Relaxed structures: P63/mmc V2AlC(0001) on P4/mbm Nb3B2(110)

12 cells of V2AlC(0001) on 3 of Nb3B2(110), with [1-210] along [1-10]; the film is strained by +1.4% and −1.1% in the plane and −0.1% along its normal. The learned potential PET-MAD placed the film on the substrate, for up to three pairs of terminations. DFT then relaxed up to 6 Å on each side of the interface, with the rest of the substrate held and the rest of the film rigid, and the same atoms of each slab alone.

The interface (24 Al, 36 B, 24 C, 54 Nb and 48 V atoms), relaxed in r2SCAN+rVV10:
186
Lattice="0 8.761 0 -9.867 0 0 0 0 38.4" pbc="T T F"
Nb -8.22 2.193 6.93
Nb -4.931 2.193 6.93
Nb -1.642 2.193 6.93
Nb -6.577 0.032 7.279
Nb -3.288 0.032 7.279
Nb 0 0.032 7.279
Nb -9.866 4.358 7.282
Nb -6.577 4.358 7.282
Nb -3.288 4.358 7.282
Nb -8.223 6.572 8.092
Nb -4.934 6.572 8.092
Nb -1.645 6.572 8.092
B -6.578 2.191 8.649
B -3.289 2.191 8.649
B 0 2.191 8.649
B -6.579 5.633 9.522
B -3.29 5.633 9.522
B -0.001 5.633 9.522
B -6.579 7.509 9.522
B -3.29 7.509 9.522
B -0.001 7.509 9.522
Nb -8.221 0.63 9.572
Nb -4.932 0.63 9.572
Nb -1.643 0.63 9.572
Nb -8.221 3.753 9.574
Nb -4.932 3.753 9.574
Nb -1.643 3.753 9.574
B -6.578 2.19 10.493
B -3.289 2.19 10.493
B 0 2.19 10.493
Nb -8.223 6.572 11.116
Nb -4.934 6.572 11.116
Nb -1.645 6.572 11.116
Nb -6.578 4.384 11.738
Nb -3.289 4.384 11.738
Nb 0 4.384 11.738
Nb -6.578 8.757 11.738
Nb -3.289 8.757 11.738
Nb 0 8.757 11.738
Nb -8.223 2.19 12.356
Nb -4.934 2.19 12.356
Nb -1.645 2.19 12.356
B -6.578 6.571 12.996
B -3.289 6.571 12.996
B 0 6.571 12.996
B -0.001 1.247 13.919
B -6.575 1.272 13.917
B -3.291 1.26 13.922
B -6.576 3.132 13.921
B -3.29 3.12 13.92
B 0 3.107 13.914
Nb -8.221 5.014 13.927
Nb -4.934 5.015 13.928
Nb -1.649 5.007 13.923
Nb -8.223 8.127 13.926
Nb -4.931 8.135 13.926
Nb -1.646 8.126 13.927
B -6.577 6.579 14.868
B -3.29 6.572 14.866
B 0 6.564 14.869
Nb -8.221 2.19 15.463
Nb -4.929 2.214 15.473
Nb -1.647 2.17 15.463
Nb -6.569 0.002 16.105
Nb -6.591 4.427 16.123
Nb -3.258 4.403 16.118
Nb -0.007 4.384 16.092
Nb -9.852 8.711 16.122
Nb -3.321 8.741 16.122
Nb -8.216 6.57 16.822
Nb -4.925 6.574 16.769
Nb -1.665 6.574 16.77
B -0.002 2.102 17.25
B -3.28 2.19 17.283
B -6.59 2.288 17.279
Nb -1.67 0.547 18.226
Nb -4.871 3.828 18.235
B -0.015 5.635 18.219
B -6.561 7.507 18.25
Nb -8.186 0.645 18.286
Nb -5.035 0.736 18.264
Nb -1.534 3.682 18.264
Nb -8.288 3.751 18.271
B -6.509 5.724 18.548
B -3.226 5.67 18.453
B -0.035 7.409 18.514
B -3.402 7.456 18.491
B -0.083 1.982 18.96
B -3.287 2.207 19.007
B -6.492 2.423 19.012
V -4.617 5.831 20.31
V -2.107 7.245 20.318
V -9.538 5.743 20.365
V -7.08 7.281 20.363
V -9.589 0.011 20.499
V -6.965 4.276 20.471
V -2.066 1.516 20.632
V -4.633 2.763 20.638
V -2.31 4.299 20.57
V -4.464 8.68 20.561
V -7.012 1.368 20.686
V -9.493 2.917 20.689
C -7.878 5.781 21.525
C -5.427 7.242 21.537
C -5.389 4.335 21.636
C -0.534 4.383 21.624
C -2.971 5.841 21.579
C -0.474 7.227 21.561
C -2.861 8.708 21.636
C -7.825 2.861 21.729
C -7.904 8.67 21.656
C -5.385 1.333 21.767
C -0.446 1.441 21.766
C -2.963 2.87 21.79
V -8.684 4.375 22.742
V -6.227 5.806 22.685
V -1.306 5.825 22.702
V -8.698 7.212 22.694
V -3.759 7.237 22.719
V -8.672 1.384 22.83
V -3.732 1.376 22.832
V -6.206 2.882 22.835
V -1.282 2.92 22.833
V -3.778 4.387 22.771
V -6.223 8.633 22.772
V -1.263 8.675 22.758
Al -7.024 1.407 24.924
Al -2.091 1.407 24.924
Al -9.491 2.868 24.924
Al -4.557 2.868 24.924
Al -7.024 4.328 24.924
Al -2.091 4.328 24.924
Al -9.491 5.788 24.924
Al -4.557 5.788 24.924
Al -7.024 7.248 24.924
Al -2.091 7.248 24.924
Al -9.491 8.708 24.924
Al -4.557 8.708 24.924
V -8.679 1.408 27.07
V -3.745 1.408 27.07
V -6.212 2.869 27.07
V -1.279 2.869 27.07
V -8.679 4.329 27.07
V -3.745 4.329 27.07
V -6.212 5.789 27.07
V -1.279 5.789 27.07
V -8.679 7.249 27.07
V -3.745 7.249 27.07
V -6.212 8.709 27.07
V -1.279 8.709 27.07
C -5.394 1.409 28.201
C -0.46 1.409 28.201
C -7.86 2.869 28.201
C -2.927 2.869 28.201
C -5.394 4.329 28.201
C -0.46 4.329 28.201
C -7.86 5.79 28.201
C -2.927 5.79 28.201
C -5.394 7.25 28.201
C -0.46 7.25 28.201
C -7.86 8.71 28.201
C -2.927 8.71 28.201
V -7.039 1.408 29.322
V -2.106 1.408 29.322
V -9.506 2.868 29.322
V -4.573 2.868 29.322
V -7.039 4.328 29.322
V -2.106 4.328 29.322
V -9.506 5.788 29.322
V -4.573 5.788 29.322
V -7.039 7.248 29.322
V -2.106 7.248 29.322
V -9.506 8.709 29.322
V -4.573 8.709 29.322
Al -8.685 1.413 31.526
Al -3.752 1.413 31.526
Al -6.218 2.873 31.526
Al -1.285 2.873 31.526
Al -8.685 4.333 31.526
Al -3.752 4.333 31.526
Al -6.218 5.793 31.526
Al -1.285 5.793 31.526
Al -8.685 7.254 31.526
Al -3.752 7.254 31.526
Al -6.218 8.714 31.526
Al -1.285 8.714 31.526

The strained slab of P63/mmc V2AlC(0001) alone (24 Al, 24 C and 48 V atoms), relaxed in r2SCAN+rVV10:
96
Lattice="0 8.761 0 -9.867 0 0 0 0 24" pbc="T T F"
V -7.078 1.438 6.517
V -2.145 1.438 6.517
V -9.545 2.898 6.517
V -4.612 2.898 6.517
V -7.078 4.358 6.517
V -2.145 4.358 6.517
V -9.545 5.818 6.517
V -4.612 5.818 6.517
V -7.078 7.279 6.517
V -2.145 7.279 6.517
V -9.545 8.739 6.517
V -4.612 8.739 6.517
C -5.419 1.438 7.558
C -0.486 1.438 7.558
C -7.886 2.898 7.558
C -2.952 2.898 7.558
C -5.419 4.358 7.558
C -0.486 4.358 7.558
C -7.886 5.818 7.558
C -2.952 5.818 7.558
C -5.419 7.279 7.558
C -0.486 7.279 7.558
C -7.886 8.739 7.558
C -2.952 8.739 7.558
V -8.7 1.438 8.706
V -3.766 1.438 8.706
V -6.233 2.898 8.706
V -1.299 2.898 8.706
V -8.7 4.358 8.706
V -3.766 4.358 8.706
V -6.233 5.818 8.706
V -1.299 5.818 8.706
V -8.7 7.279 8.706
V -3.766 7.279 8.706
V -6.233 8.739 8.706
V -1.299 8.739 8.706
Al -7.043 1.438 10.872
Al -2.109 1.438 10.872
Al -9.509 2.898 10.872
Al -4.576 2.898 10.872
Al -7.043 4.358 10.872
Al -2.109 4.358 10.872
Al -9.509 5.818 10.872
Al -4.576 5.818 10.872
Al -7.043 7.278 10.872
Al -2.109 7.278 10.872
Al -9.509 8.739 10.872
Al -4.576 8.739 10.872
V -8.697 1.439 13.018
V -3.764 1.439 13.018
V -6.231 2.899 13.018
V -1.297 2.899 13.018
V -8.697 4.359 13.018
V -3.764 4.359 13.018
V -6.231 5.819 13.018
V -1.297 5.819 13.018
V -8.697 7.279 13.018
V -3.764 7.279 13.018
V -6.231 8.739 13.018
V -1.297 8.739 13.018
C -5.412 1.439 14.149
C -0.479 1.439 14.149
C -7.879 2.899 14.149
C -2.945 2.899 14.149
C -5.412 4.359 14.149
C -0.479 4.359 14.149
C -7.879 5.82 14.149
C -2.945 5.82 14.149
C -5.412 7.28 14.149
C -0.479 7.28 14.149
C -7.879 8.74 14.149
C -2.945 8.74 14.149
V -7.058 1.438 15.27
V -2.124 1.438 15.27
V -9.525 2.898 15.27
V -4.591 2.898 15.27
V -7.058 4.358 15.27
V -2.124 4.358 15.27
V -9.525 5.818 15.27
V -4.591 5.818 15.27
V -7.058 7.279 15.27
V -2.124 7.279 15.27
V -9.525 8.739 15.27
V -4.591 8.739 15.27
Al -8.704 1.443 17.473
Al -3.77 1.443 17.473
Al -6.237 2.903 17.473
Al -1.303 2.903 17.473
Al -8.704 4.364 17.473
Al -3.77 4.364 17.473
Al -6.237 5.824 17.473
Al -1.303 5.824 17.473
Al -8.704 7.284 17.473
Al -3.77 7.284 17.473
Al -6.237 8.744 17.473
Al -1.303 8.744 17.473

The interface (24 Al, 36 B, 24 C, 54 Nb and 48 V atoms), relaxed in r2SCAN+rVV10:
186
Lattice="0 8.761 0 -9.867 0 0 0 0 38.4" pbc="T T F"
B -9.864 2.192 6.657
B -6.575 2.192 6.657
B -3.286 2.192 6.657
Nb -8.219 0.683 7.282
Nb -4.93 0.683 7.282
Nb -1.641 0.683 7.282
Nb -8.221 3.697 7.282
Nb -4.932 3.697 7.282
Nb -1.643 3.697 7.282
B -9.866 5.697 7.499
B -6.577 5.697 7.499
B -3.288 5.697 7.499
B -9.866 7.45 7.499
B -6.577 7.45 7.499
B -3.288 7.45 7.499
B -6.578 2.19 8.356
B -3.289 2.19 8.356
B 0 2.19 8.356
Nb -8.221 6.57 8.883
Nb -4.932 6.57 8.883
Nb -1.643 6.57 8.883
Nb -9.866 0.019 9.5
Nb -6.577 0.019 9.5
Nb -3.288 0.019 9.5
Nb -9.866 4.362 9.501
Nb -6.577 4.362 9.501
Nb -3.288 4.362 9.501
Nb -8.222 2.191 10.14
Nb -4.933 2.191 10.14
Nb -1.644 2.191 10.14
B -6.578 6.571 10.801
B -3.289 6.571 10.801
B 0 6.571 10.801
B -6.578 1.265 11.71
B -3.289 1.265 11.71
B 0 1.265 11.71
B -6.578 3.115 11.71
B -3.289 3.115 11.71
B 0 3.115 11.71
Nb -8.223 5.006 11.71
Nb -4.934 5.006 11.71
Nb -1.645 5.006 11.71
Nb -8.223 8.136 11.71
Nb -4.934 8.136 11.71
Nb -1.645 8.136 11.71
B -6.578 6.571 12.635
B -3.289 6.571 12.635
B 0 6.571 12.635
Nb -8.223 2.19 13.275
Nb -4.934 2.19 13.275
Nb -1.645 2.19 13.275
Nb -6.576 4.392 13.902
Nb -3.289 4.39 13.905
Nb 0 4.392 13.902
Nb -6.576 8.749 13.902
Nb 0 8.749 13.902
Nb -3.289 8.751 13.906
Nb -8.221 6.571 14.528
Nb -4.933 6.571 14.539
Nb -1.646 6.571 14.541
B -6.571 2.19 15.141
B -3.291 2.19 15.147
B -0.005 2.19 15.14
Nb -8.221 0.62 16.084
Nb -4.933 0.609 16.062
Nb -1.643 0.608 16.058
Nb -8.221 3.76 16.085
Nb -4.932 3.77 16.062
Nb -1.643 3.771 16.058
B -6.567 5.647 16.126
B -0.008 5.646 16.122
B -6.567 7.494 16.125
B -0.008 7.495 16.122
B -3.289 5.658 16.16
B -3.289 7.482 16.16
B -6.54 2.19 16.942
B -3.289 2.189 16.944
B -0.032 2.19 16.943
Nb -8.223 6.571 17.559
Nb -4.976 6.57 17.726
Nb -1.599 6.57 17.707
Nb -9.811 0.02 18.38
Nb -6.645 0.008 18.379
Nb -9.809 4.359 18.38
Nb -6.646 4.37 18.379
Nb -3.276 4.471 18.383
Nb -3.277 8.67 18.382
Nb -1.731 2.19 18.645
Nb -8.205 2.188 18.652
Nb -4.854 2.19 18.652
V -8.217 6.561 20.604
V -0.917 5.047 20.737
V -5.657 5.074 20.739
V -3.31 6.563 20.669
V -5.657 8.05 20.738
V -0.916 8.077 20.736
V -8.205 0.688 20.828
V -8.205 3.677 20.83
V -3.281 0.806 20.887
V -5.855 2.182 20.916
V -0.721 2.182 20.914
V -3.281 3.558 20.887
C -9.063 5.139 21.837
C -6.553 6.562 21.769
C -1.655 6.562 21.832
C -9.063 7.986 21.835
C -4.067 5.099 21.903
C -4.068 8.025 21.903
C -6.558 0.662 21.954
C -1.617 0.733 21.968
C -8.968 2.182 21.987
C -4.138 2.182 22.02
C -1.618 3.63 21.969
C -6.558 3.701 21.954
V -2.437 5.133 23.027
V -7.39 5.153 22.991
V -9.853 6.563 22.964
V -4.923 6.562 22.997
V -7.39 7.972 22.99
V -2.438 7.991 23.027
V -9.824 0.687 23.061
V -4.914 0.687 23.077
V -7.354 2.182 23.083
V -2.434 2.181 23.1
V -9.824 3.676 23.062
V -4.914 3.676 23.077
Al -8.181 0.721 25.196
Al -3.247 0.721 25.196
Al -5.714 2.181 25.196
Al -0.78 2.181 25.196
Al -8.181 3.642 25.196
Al -3.247 3.642 25.196
Al -5.714 5.102 25.196
Al -0.78 5.102 25.196
Al -8.181 6.562 25.196
Al -3.247 6.562 25.196
Al -5.714 8.022 25.196
Al -0.78 8.022 25.196
V -9.835 0.722 27.342
V -4.902 0.722 27.342
V -7.369 2.182 27.342
V -2.435 2.182 27.342
V -9.835 3.643 27.342
V -4.902 3.643 27.342
V -7.369 5.103 27.342
V -2.435 5.103 27.342
V -9.835 6.563 27.342
V -4.902 6.563 27.342
V -7.369 8.023 27.342
V -2.435 8.023 27.342
C -6.55 0.723 28.473
C -1.616 0.723 28.473
C -9.017 2.183 28.473
C -4.083 2.183 28.473
C -6.55 3.643 28.473
C -1.616 3.643 28.473
C -9.017 5.103 28.473
C -4.083 5.103 28.473
C -6.55 6.563 28.473
C -1.616 6.563 28.473
C -9.017 8.024 28.473
C -4.083 8.024 28.473
V -8.196 0.722 29.594
V -3.262 0.722 29.594
V -5.729 2.182 29.594
V -0.795 2.182 29.594
V -8.196 3.642 29.594
V -3.262 3.642 29.594
V -5.729 5.102 29.594
V -0.795 5.102 29.594
V -8.196 6.562 29.594
V -3.262 6.562 29.594
V -5.729 8.022 29.594
V -0.795 8.022 29.594
Al -9.841 0.727 31.797
Al -4.908 0.727 31.797
Al -7.375 2.187 31.797
Al -2.441 2.187 31.797
Al -9.841 3.647 31.797
Al -4.908 3.647 31.797
Al -7.375 5.107 31.797
Al -2.441 5.107 31.797
Al -9.841 6.567 31.797
Al -4.908 6.567 31.797
Al -7.375 8.027 31.797
Al -2.441 8.027 31.797
